Relaxed structures: Fm-3m DyH2(111) on F-43m InSb(110)

10 cells of DyH2(111) on 4 of InSb(110), with [1-21] along [001]; the film is strained by +3.1% and +1.0% in the plane and −0.5% along its normal. The learned potential PET-MAD placed the film on the substrate, for up to three pairs of terminations. DFT then relaxed up to 6 Å on each side of the interface, with the rest of the substrate held and the rest of the film rigid, and the same atoms of each slab alone.

The interface (40 Dy, 80 H, 40 In and 40 Sb atoms), relaxed in r2SCAN+rVV10:
200
Lattice="0 6.5275 0 -18.4626 0 0 0 0 48" pbc="T T F"
Sb -13.847 5.098 7.245
Sb -9.231 5.098 7.245
Sb -4.616 5.098 7.245
Sb 0 5.098 7.245
In -16.158 3.734 8.062
In -11.542 3.734 8.062
In -6.927 3.734 8.062
In -2.311 3.734 8.062
In -18.456 6.472 9.746
In -13.841 6.472 9.746
In -9.225 6.472 9.746
In -4.609 6.472 9.746
Sb -16.149 1.583 9.841
Sb -11.533 1.583 9.841
Sb -6.917 1.583 9.841
Sb -2.302 1.583 9.841
In -16.155 3.264 12.115
In -11.539 3.264 12.115
In -6.923 3.264 12.115
In -2.308 3.264 12.115
Sb -13.847 4.896 12.115
Sb -9.231 4.896 12.115
Sb -4.616 4.896 12.115
Sb 0 4.896 12.115
In -13.847 0 14.423
In -9.231 0 14.423
In -4.616 0 14.423
In 0 0 14.423
Sb -16.155 1.632 14.423
Sb -11.539 1.632 14.423
Sb -6.923 1.632 14.423
Sb -2.308 1.632 14.423
In -16.155 3.264 16.73
In -11.539 3.264 16.73
In -6.923 3.264 16.73
In -2.308 3.264 16.73
Sb -13.847 4.896 16.73
Sb -9.231 4.896 16.73
Sb -4.616 4.896 16.73
Sb 0 4.896 16.73
In -13.847 0 19.038
In -9.231 0 19.038
In -4.616 0 19.038
In 0 0 19.038
Sb -16.155 1.632 19.038
Sb -11.539 1.632 19.038
Sb -6.923 1.632 19.038
Sb -2.308 1.632 19.038
In -16.155 3.264 21.346
In -11.539 3.264 21.346
In -6.923 3.264 21.346
In -2.308 3.264 21.346
Sb -13.847 4.896 21.346
Sb -9.231 4.896 21.346
Sb -4.616 4.896 21.346
Sb 0 4.896 21.346
In -13.847 0 23.654
In -9.231 0 23.654
In -4.616 0 23.654
In 0 0 23.654
Sb -16.155 1.632 23.654
Sb -11.539 1.632 23.654
Sb -6.923 1.632 23.654
Sb -2.308 1.632 23.654
Sb -13.847 4.663 25.793
In -6.891 3.377 25.853
In -2.344 3.376 25.852
Sb -4.617 5.023 25.948
Sb -9.225 4.95 25.999
Sb -0.011 4.953 25.997
In -16.25 3.138 26.099
In -11.449 3.129 26.109
In -13.869 6.138 28.123
Sb -6.719 2.104 28.348
Sb -2.502 2.104 28.348
In -8.708 6.398 28.396
In -0.514 6.401 28.396
In -4.61 6.485 28.363
Sb -16.248 1.59 28.567
Sb -11.462 1.567 28.573
H -17.451 4.7 30.34
H -10.229 4.697 30.337
H -6.477 4.689 30.499
H -2.739 4.688 30.502
H -13.835 4.705 30.61
Dy -4.608 3.587 30.658
Dy -8.33 3.599 30.776
Dy -0.884 3.6 30.773
Dy -6.508 0.302 30.879
Dy -2.71 0.303 30.878
H -8.354 1.425 30.923
H -4.609 1.416 30.862
H -0.862 1.426 30.92
Dy -13.839 0.386 30.974
Dy -15.683 3.585 30.974
Dy -11.993 3.58 30.978
Dy -17.51 0.276 31.077
Dy -10.169 0.274 31.079
H -13.839 2.551 31.598
H -6.467 2.539 31.651
H -2.749 2.539 31.65
H -17.553 2.553 31.679
H -10.123 2.551 31.679
H -15.641 5.699 31.673
H -12.035 5.697 31.676
H -8.332 5.695 31.706
H -4.608 5.699 31.66
H -0.884 5.697 31.705
H -15.659 1.428 31.773
H -12.019 1.429 31.785
H -4.608 3.561 33.011
H -6.455 0.31 33.124
H -2.761 0.31 33.124
H -8.283 3.569 33.067
H -0.933 3.57 33.066
H -17.549 0.33 33.247
H -13.84 0.271 33.199
H -10.129 0.329 33.249
H -15.67 3.571 33.165
H -12.009 3.571 33.168
Dy -17.546 2.53 33.928
Dy -13.839 2.463 33.936
Dy -10.133 2.529 33.928
Dy -6.454 2.496 33.896
Dy -2.762 2.496 33.896
Dy -15.676 5.689 33.948
Dy -12.003 5.689 33.949
Dy -8.315 5.7 33.927
Dy -4.608 5.704 33.904
Dy -0.901 5.701 33.927
H -15.695 1.365 34.614
H -11.984 1.365 34.615
H -8.295 1.371 34.59
H -4.608 1.359 34.572
H -0.921 1.372 34.59
H -17.533 4.648 34.625
H -13.839 4.609 34.612
H -10.146 4.647 34.625
H -6.448 4.633 34.581
H -2.768 4.633 34.58
H -17.533 2.458 36.121
H -13.84 2.458 36.121
H -10.148 2.458 36.121
H -6.455 2.458 36.121
H -2.763 2.458 36.121
H -15.687 5.722 36.121
H -11.994 5.722 36.121
H -8.302 5.722 36.121
H -4.609 5.722 36.121
H -0.917 5.722 36.121
Dy -15.685 1.358 36.85
Dy -11.993 1.358 36.85
Dy -8.3 1.358 36.85
Dy -4.607 1.358 36.85
Dy -0.915 1.358 36.85
Dy -17.531 4.621 36.85
Dy -13.839 4.621 36.85
Dy -10.146 4.621 36.85
Dy -6.454 4.621 36.85
Dy -2.761 4.621 36.85
H -17.533 0.262 37.602
H -13.841 0.262 37.602
H -10.148 0.262 37.602
H -6.456 0.262 37.602
H -2.763 0.262 37.602
H -15.687 3.526 37.602
H -11.995 3.526 37.602
H -8.302 3.526 37.602
H -4.609 3.526 37.602
H -0.917 3.526 37.602
H -15.69 1.354 39.147
H -11.998 1.354 39.147
H -8.305 1.354 39.147
H -4.612 1.354 39.147
H -0.92 1.354 39.147
H -17.536 4.618 39.147
H -13.844 4.618 39.147
H -10.151 4.618 39.147
H -6.459 4.618 39.147
H -2.766 4.618 39.147
Dy -17.532 0.255 39.791
Dy -13.839 0.255 39.791
Dy -10.147 0.255 39.791
Dy -6.454 0.255 39.791
Dy -2.761 0.255 39.791
Dy -15.685 3.519 39.791
Dy -11.993 3.519 39.791
Dy -8.3 3.519 39.791
Dy -4.608 3.519 39.791
Dy -0.915 3.519 39.791
H -17.53 2.436 40.698
H -13.837 2.436 40.698
H -10.145 2.436 40.698
H -6.452 2.436 40.698
H -2.76 2.436 40.698
H -15.684 5.7 40.698
H -11.991 5.7 40.698
H -8.299 5.7 40.698
H -4.606 5.7 40.698
H -0.913 5.7 40.698

The strained slab of Fm-3m DyH2(111) alone (40 Dy and 80 H atoms), relaxed in r2SCAN+rVV10:
120
Lattice="0 6.5275 0 -18.4626 0 0 0 0 24" pbc="T T F"
H -15.689 1.421 6.75
H -11.996 1.421 6.75
H -8.304 1.421 6.75
H -4.611 1.421 6.75
H -0.918 1.421 6.75
H -17.535 4.685 6.75
H -13.842 4.685 6.75
H -10.15 4.685 6.75
H -6.457 4.685 6.75
H -2.765 4.685 6.75
Dy -17.535 0.327 7.67
Dy -13.843 0.327 7.67
Dy -10.15 0.327 7.67
Dy -6.458 0.327 7.67
Dy -2.765 0.327 7.67
Dy -15.689 3.591 7.67
Dy -11.996 3.591 7.67
Dy -8.304 3.591 7.67
Dy -4.611 3.591 7.67
Dy -0.919 3.591 7.67
H -17.535 2.489 8.253
H -13.843 2.489 8.253
H -10.15 2.489 8.253
H -6.458 2.489 8.253
H -2.765 2.489 8.253
H -15.689 5.753 8.253
H -11.997 5.753 8.253
H -8.304 5.753 8.253
H -4.612 5.753 8.253
H -0.919 5.753 8.253
H -17.537 0.316 9.816
H -13.845 0.316 9.816
H -10.152 0.316 9.816
H -6.46 0.316 9.816
H -2.767 0.316 9.816
H -15.691 3.579 9.816
H -11.999 3.579 9.816
H -8.306 3.579 9.816
H -4.614 3.579 9.816
H -0.921 3.579 9.816
Dy -17.538 2.478 10.526
Dy -13.845 2.478 10.526
Dy -10.153 2.478 10.526
Dy -6.46 2.478 10.526
Dy -2.768 2.478 10.526
Dy -15.692 5.742 10.526
Dy -11.999 5.742 10.526
Dy -8.307 5.742 10.526
Dy -4.614 5.742 10.526
Dy -0.922 5.742 10.526
H -15.692 1.379 11.271
H -11.999 1.379 11.271
H -8.307 1.379 11.271
H -4.614 1.379 11.271
H -0.922 1.379 11.271
H -17.538 4.642 11.271
H -13.845 4.642 11.271
H -10.153 4.642 11.271
H -6.46 4.642 11.271
H -2.768 4.642 11.271
H -17.541 2.475 12.758
H -13.849 2.475 12.758
H -10.156 2.475 12.758
H -6.464 2.475 12.758
H -2.771 2.475 12.758
H -15.695 5.739 12.758
H -12.002 5.739 12.758
H -8.31 5.739 12.758
H -4.617 5.739 12.758
H -0.925 5.739 12.758
Dy -15.693 1.374 13.487
Dy -12.001 1.374 13.487
Dy -8.308 1.374 13.487
Dy -4.616 1.374 13.487
Dy -0.923 1.374 13.487
Dy -17.54 4.638 13.487
Dy -13.847 4.638 13.487
Dy -10.155 4.638 13.487
Dy -6.462 4.638 13.487
Dy -2.77 4.638 13.487
H -17.542 0.279 14.239
H -13.849 0.279 14.239
H -10.157 0.279 14.239
H -6.464 0.279 14.239
H -2.772 0.279 14.239
H -15.695 3.543 14.239
H -12.003 3.543 14.239
H -8.31 3.543 14.239
H -4.618 3.543 14.239
H -0.925 3.543 14.239
H -15.698 1.371 15.784
H -12.006 1.371 15.784
H -8.313 1.371 15.784
H -4.621 1.371 15.784
H -0.928 1.371 15.784
H -17.545 4.635 15.784
H -13.852 4.635 15.784
H -10.16 4.635 15.784
H -6.467 4.635 15.784
H -2.775 4.635 15.784
Dy -17.54 0.272 16.428
Dy -13.847 0.272 16.428
Dy -10.155 0.272 16.428
Dy -6.462 0.272 16.428
Dy -2.77 0.272 16.428
Dy -15.694 3.535 16.428
Dy -12.001 3.535 16.428
Dy -8.309 3.535 16.428
Dy -4.616 3.535 16.428
Dy -0.924 3.535 16.428
H -17.538 2.453 17.335
H -13.846 2.453 17.335
H -10.153 2.453 17.335
H -6.461 2.453 17.335
H -2.768 2.453 17.335
H -15.692 5.716 17.335
H -11.999 5.716 17.335
H -8.307 5.716 17.335
H -4.614 5.716 17.335
H -0.922 5.716 17.335
